Relaxed surfaces of Hf4SiN2 (Cmcm)

Miller indices refer to the conventional cell with roughly a = 3.4 Å, b = 10.8 Å, c = 11.3 Å. A slab's termination, or an adsorbate's site, needn't be the most stable one. Unless it was free, the lattice is the bulk crystal's, which may come from another functional.

A (130) slab (24 Hf, 12 N and 6 Si atoms), relaxed in RPBE:
42
Lattice="7.4818 0 0 0 11.4029 0 0 0 21.5513" pbc="T T F"
Si 7.085 8.552 7.282
Hf 2.176 8.552 7.738
Hf 4.893 7 7.994
Hf 4.893 10.104 7.994
N 2.682 6.449 8.152
N 2.682 10.656 8.152
N 5.588 0.711 8.452
Si 1.233 2.851 8.539
N 5.588 4.991 8.452
Hf 0.389 5.767 8.456
Hf 0.389 11.337 8.456
Hf 3.413 1.223 8.841
Hf 6.086 2.851 8.842
Hf 3.413 4.479 8.841
Hf 7.399 8.552 10.031
Si 4.804 8.552 10.128
Hf 2.657 7.019 10.439
Hf 2.657 10.086 10.439
N 0.424 6.427 10.561
N 0.424 10.678 10.561
Hf 5.657 0 10.776
Hf 5.657 5.701 10.776
N 3.409 0.725 10.991
N 3.409 4.976 10.991
Hf 1.176 1.317 11.112
Hf 1.176 4.384 11.112
Si 6.511 2.851 11.423
Hf 3.915 2.851 11.52
Hf 0.42 6.924 12.711
Hf 5.228 8.552 12.709
Hf 0.42 10.18 12.711
Si 2.6 8.552 13.013
Hf 3.444 0.066 13.096
Hf 3.444 5.636 13.096
N 5.726 6.412 13.099
N 5.726 10.692 13.099
N 1.15 0.747 13.399
N 1.15 4.954 13.399
Hf 6.421 1.299 13.558
Hf 6.421 4.403 13.558
Hf 1.656 2.851 13.813
Si 4.229 2.851 14.27

A (130) slab with H added as an adsorbate (1 H, 24 Hf, 12 N and 6 Si atoms), relaxed in RPBE with the first 22 atoms held:
43
Lattice="7.4818 0 0 0 11.4029 0 0 0 21.5513" pbc="T T F"
Si 7.085 8.552 6.032
Hf 2.176 8.552 6.488
Hf 4.893 7 6.744
Hf 4.893 10.104 6.744
N 2.682 6.449 6.902
N 2.682 10.656 6.902
N 5.588 0.711 7.202
N 5.588 4.991 7.202
Hf 0.389 5.767 7.206
Hf 0.389 11.337 7.206
Si 1.233 2.851 7.289
Hf 3.413 1.223 7.591
Hf 6.086 2.851 7.592
Hf 3.413 4.479 7.591
Hf 7.399 8.552 8.781
Si 4.804 8.552 8.878
Hf 2.657 7.019 9.189
Hf 2.657 10.086 9.189
N 0.424 6.427 9.311
N 0.424 10.678 9.311
Hf 5.657 0 9.526
Hf 5.657 5.701 9.526
N 3.404 0.727 9.742
N 3.404 4.974 9.742
Hf 1.168 1.315 9.871
Hf 1.168 4.386 9.871
Si 6.504 2.851 10.17
Hf 3.916 2.851 10.25
Hf 0.423 6.934 11.458
Hf 5.225 8.552 11.461
Hf 0.423 10.17 11.458
N 5.711 6.409 11.839
Si 2.598 8.552 11.776
N 5.711 10.695 11.839
Hf 3.442 0.085 11.851
Hf 3.442 5.617 11.851
N 1.149 0.737 12.163
N 1.149 4.965 12.164
Hf 6.427 1.278 12.3
Hf 6.427 4.424 12.301
Hf 1.672 2.851 12.555
Si 4.221 2.85 13
H 7.294 2.851 13.427

A (130) slab with H added as an adsorbate (1 H, 24 Hf, 12 N and 6 Si atoms), relaxed in RPBE with the first 22 atoms held:
43
Lattice="7.4818 0 0 0 11.4029 0 0 0 21.5513" pbc="T T F"
Si 7.085 8.552 6.032
Hf 2.176 8.552 6.488
Hf 4.893 7 6.744
Hf 4.893 10.104 6.744
N 2.682 6.449 6.902
N 2.682 10.656 6.902
N 5.588 0.711 7.202
N 5.588 4.991 7.202
Hf 0.389 5.767 7.206
Hf 0.389 11.337 7.206
Si 1.233 2.851 7.289
Hf 3.413 1.223 7.591
Hf 6.086 2.851 7.592
Hf 3.413 4.479 7.591
Hf 7.399 8.552 8.781
Si 4.804 8.552 8.878
Hf 2.657 7.019 9.189
Hf 2.657 10.086 9.189
N 0.424 6.427 9.311
N 0.424 10.678 9.311
Hf 5.657 0 9.526
Hf 5.657 5.701 9.526
N 3.411 0.723 9.739
N 3.411 4.979 9.739
Hf 1.175 1.318 9.853
Hf 1.175 4.383 9.853
Si 6.508 2.851 10.167
Hf 3.913 2.851 10.265
Hf 0.411 6.935 11.486
Hf 5.241 8.552 11.456
Hf 0.411 10.17 11.486
Si 2.619 8.552 11.73
Hf 3.446 0.06 11.836
Hf 3.446 5.642 11.836
N 5.691 6.375 11.814
N 5.691 10.73 11.814
N 1.142 0.746 12.135
N 1.142 4.956 12.135
Hf 6.418 1.309 12.298
Hf 6.418 4.392 12.298
H 7.085 8.552 12.478
Hf 1.653 2.851 12.553
Si 4.223 2.851 13.017

A (130) slab with OH added as an adsorbate (1 H, 24 Hf, 12 N, 1 O and 6 Si atoms), relaxed in RPBE with the first 22 atoms held:
44
Lattice="7.4818 0 0 0 11.4029 0 0 0 21.5513" pbc="T T F"
Si 7.085 8.552 6.032
Hf 2.176 8.552 6.488
Hf 4.893 7 6.744
Hf 4.893 10.104 6.744
N 2.682 6.449 6.902
N 2.682 10.656 6.902
N 5.588 0.711 7.202
N 5.588 4.991 7.202
Hf 0.389 5.767 7.206
Hf 0.389 11.337 7.206
Si 1.233 2.851 7.289
Hf 3.413 1.223 7.591
Hf 6.086 2.851 7.592
Hf 3.413 4.479 7.591
Hf 7.399 8.552 8.781
Si 4.804 8.552 8.878
Hf 2.657 7.019 9.189
Hf 2.657 10.086 9.189
N 0.424 6.427 9.311
N 0.424 10.678 9.311
Hf 5.657 0 9.526
Hf 5.657 5.701 9.526
N 3.398 0.726 9.74
N 3.398 4.975 9.74
Hf 1.163 1.318 9.874
Hf 1.163 4.383 9.874
Hf 3.913 2.851 10.248
Si 6.5 2.85 10.183
Hf 0.426 6.933 11.456
Hf 5.229 8.552 11.464
Hf 0.427 10.171 11.456
Hf 3.442 0.082 11.846
Hf 3.442 5.619 11.846
N 5.714 6.406 11.842
Si 2.602 8.552 11.773
N 5.714 10.698 11.842
N 1.16 0.73 12.143
N 1.16 4.971 12.142
Hf 6.411 1.272 12.306
Hf 6.41 4.428 12.306
Hf 1.666 2.85 12.58
Si 4.188 2.85 12.999
O 7.333 2.853 13.791
H 7.011 2.85 14.704

A (130) slab with OH added as an adsorbate (1 H, 24 Hf, 12 N, 1 O and 6 Si atoms), relaxed in RPBE with the first 22 atoms held:
44
Lattice="7.4818 0 0 0 11.4029 0 0 0 21.5513" pbc="T T F"
Si 7.085 8.552 6.032
Hf 2.176 8.552 6.488
Hf 4.893 7 6.744
Hf 4.893 10.104 6.744
N 2.682 6.449 6.902
N 2.682 10.656 6.902
N 5.588 0.711 7.202
N 5.588 4.991 7.202
Hf 0.389 5.767 7.206
Hf 0.389 11.337 7.206
Si 1.233 2.851 7.289
Hf 3.413 1.223 7.591
Hf 6.086 2.851 7.592
Hf 3.413 4.479 7.591
Hf 7.399 8.552 8.781
Si 4.804 8.552 8.878
Hf 2.657 7.019 9.189
Hf 2.657 10.086 9.189
N 0.424 6.427 9.311
N 0.424 10.678 9.311
Hf 5.657 0 9.526
Hf 5.657 5.701 9.526
N 3.414 0.721 9.739
N 3.414 4.981 9.739
Hf 1.174 1.318 9.849
Hf 1.174 4.383 9.849
Si 6.508 2.851 10.162
Hf 3.911 2.851 10.264
Hf 0.422 6.93 11.503
Hf 5.247 8.552 11.479
Hf 0.421 10.175 11.504
Si 2.643 8.555 11.711
Hf 3.44 0.064 11.835
Hf 3.441 5.636 11.835
N 5.677 6.35 11.786
N 5.676 10.754 11.787
N 1.137 0.743 12.14
N 1.138 4.958 12.139
Hf 6.416 1.315 12.292
Hf 6.418 4.388 12.293
Hf 1.652 2.85 12.549
O 7.046 8.553 12.876
Si 4.221 2.85 13.018
H 7.12 8.548 13.843

A (130) slab (32 Hf, 16 N and 8 Si atoms), relaxed in r2SCAN:
56
Lattice="7.4006 0 0 0 11.276 0 0 0 23.935" pbc="T T F"
Si 6.994 8.457 7.263
Hf 2.137 8.457 7.706
Hf 4.83 6.909 7.931
Hf 4.83 10.004 7.931
N 2.633 6.357 8.105
N 2.633 10.557 8.105
Hf 0.374 5.713 8.444
Hf 0.374 11.201 8.444
N 5.536 0.692 8.461
N 5.536 4.946 8.461
Si 1.219 2.819 8.626
Hf 3.384 1.22 8.806
Hf 6.013 2.819 8.839
Hf 3.384 4.418 8.806
Si 4.732 8.457 10.01
Hf 7.325 8.457 10
Hf 2.601 6.904 10.356
Hf 2.601 10.01 10.356
N 0.383 6.339 10.54
N 0.383 10.575 10.54
Hf 5.557 5.651 10.769
Hf 5.557 11.263 10.769
N 3.334 0.72 10.953
N 3.334 4.918 10.953
Hf 1.147 1.274 11.197
Hf 1.147 4.364 11.197
Hf 3.85 2.819 11.399
Si 6.414 2.819 11.404
Si 2.484 8.457 12.531
Hf 5.049 8.457 12.536
Hf 0.351 6.912 12.739
Hf 0.351 10.002 12.739
N 5.565 6.358 12.982
N 5.565 10.556 12.982
Hf 3.342 0.013 13.166
Hf 3.342 5.625 13.166
N 1.115 0.701 13.395
N 1.115 4.937 13.395
Hf 6.298 1.266 13.579
Hf 6.298 4.372 13.579
Hf 1.573 2.819 13.935
Si 4.167 2.819 13.925
Hf 5.514 6.858 15.129
Hf 2.885 8.457 15.096
Hf 5.514 10.056 15.129
Si 0.279 8.457 15.309
Hf 1.124 0.075 15.491
Hf 1.124 5.563 15.491
N 3.362 6.33 15.474
N 3.362 10.584 15.474
N 6.266 0.719 15.83
N 6.266 4.919 15.83
Hf 4.069 1.271 16.004
Hf 4.069 4.367 16.004
Hf 6.762 2.819 16.229
Si 1.905 2.819 16.672

A (130) slab with H added as an adsorbate (1 H, 32 Hf, 16 N and 8 Si atoms), relaxed in r2SCAN with the first 28 atoms held:
57
Lattice="7.4006 0 0 0 11.276 0 0 0 23.935" pbc="T T F"
Si 6.994 8.457 6.013
Hf 2.137 8.457 6.456
Hf 4.83 6.909 6.681
Hf 4.83 10.004 6.681
N 2.633 6.357 6.855
N 2.633 10.557 6.855
N 5.536 0.692 7.211
N 5.536 4.946 7.211
Hf 0.374 5.713 7.194
Hf 0.374 11.201 7.194
Si 1.219 2.819 7.376
Hf 3.384 1.22 7.556
Hf 6.013 2.819 7.589
Hf 3.384 4.418 7.556
Hf 7.325 8.457 8.75
Si 4.732 8.457 8.76
Hf 2.601 6.904 9.106
Hf 2.601 10.01 9.106
N 0.383 6.339 9.29
N 0.383 10.575 9.29
Hf 5.557 5.651 9.519
Hf 5.557 11.263 9.519
N 3.334 0.72 9.703
N 3.334 4.918 9.703
Hf 1.147 1.274 9.947
Hf 1.147 4.364 9.947
Hf 3.85 2.819 10.149
Si 6.414 2.819 10.154
Si 2.487 8.457 11.285
Hf 5.05 8.457 11.283
Hf 0.352 6.912 11.481
Hf 0.352 10.002 11.481
N 5.568 6.36 11.732
N 5.568 10.554 11.732
Hf 3.35 0.019 11.916
Hf 3.35 5.619 11.916
N 1.11 0.701 12.146
N 1.11 4.937 12.146
Hf 6.29 1.265 12.333
Hf 6.29 4.373 12.333
Hf 1.569 2.819 12.663
Si 4.156 2.819 12.672
Hf 5.525 6.867 13.879
Hf 2.892 8.457 13.851
Hf 5.525 10.047 13.879
Si 0.286 8.457 14.062
Hf 1.132 0.098 14.244
Hf 1.132 5.541 14.244
N 3.354 6.327 14.217
N 3.354 10.587 14.217
N 6.267 0.712 14.584
N 6.267 4.926 14.584
Hf 4.08 1.251 14.747
Hf 4.08 4.387 14.747
Hf 6.78 2.819 14.969
Si 1.9 2.819 15.396
H 4.951 2.819 15.849

A (130) slab with H added as an adsorbate (1 H, 32 Hf, 16 N and 8 Si atoms), relaxed in r2SCAN with the first 28 atoms held:
57
Lattice="7.4006 0 0 0 11.276 0 0 0 23.935" pbc="T T F"
Si 6.994 8.457 6.013
Hf 2.137 8.457 6.456
Hf 4.83 6.909 6.681
Hf 4.83 10.004 6.681
N 2.633 6.357 6.855
N 2.633 10.557 6.855
N 5.536 0.692 7.211
N 5.536 4.946 7.211
Hf 0.374 5.713 7.194
Hf 0.374 11.201 7.194
Si 1.219 2.819 7.376
Hf 3.384 1.22 7.556
Hf 6.013 2.819 7.589
Hf 3.384 4.418 7.556
Hf 7.325 8.457 8.75
Si 4.732 8.457 8.76
Hf 2.601 6.904 9.106
Hf 2.601 10.01 9.106
N 0.383 6.339 9.29
N 0.383 10.575 9.29
Hf 5.557 5.651 9.519
Hf 5.557 11.263 9.519
N 3.334 0.72 9.703
N 3.334 4.918 9.703
Hf 1.147 1.274 9.947
Hf 1.147 4.364 9.947
Hf 3.85 2.819 10.149
Si 6.414 2.819 10.154
Si 2.488 8.457 11.289
Hf 5.047 8.457 11.298
Hf 0.347 6.912 11.488
Hf 0.347 10.002 11.488
N 5.568 6.363 11.754
N 5.568 10.551 11.754
Hf 3.347 0.011 11.913
Hf 3.347 5.627 11.913
N 1.112 0.699 12.144
N 1.112 4.939 12.144
Hf 6.293 1.27 12.321
Hf 6.293 4.368 12.321
Hf 1.568 2.819 12.679
Si 4.16 2.819 12.667
Hf 2.893 8.457 13.846
Hf 5.51 6.866 13.913
Hf 5.51 10.048 13.913
Si 0.29 8.457 14.031
Hf 1.132 0.066 14.229
Hf 1.132 5.572 14.229
N 3.334 6.298 14.196
N 3.334 10.616 14.196
N 6.26 0.721 14.562
N 6.26 4.917 14.562
Hf 4.065 1.283 14.746
Hf 4.065 4.355 14.746
H 4.695 8.457 14.899
Hf 6.761 2.819 14.974
Si 1.901 2.819 15.418
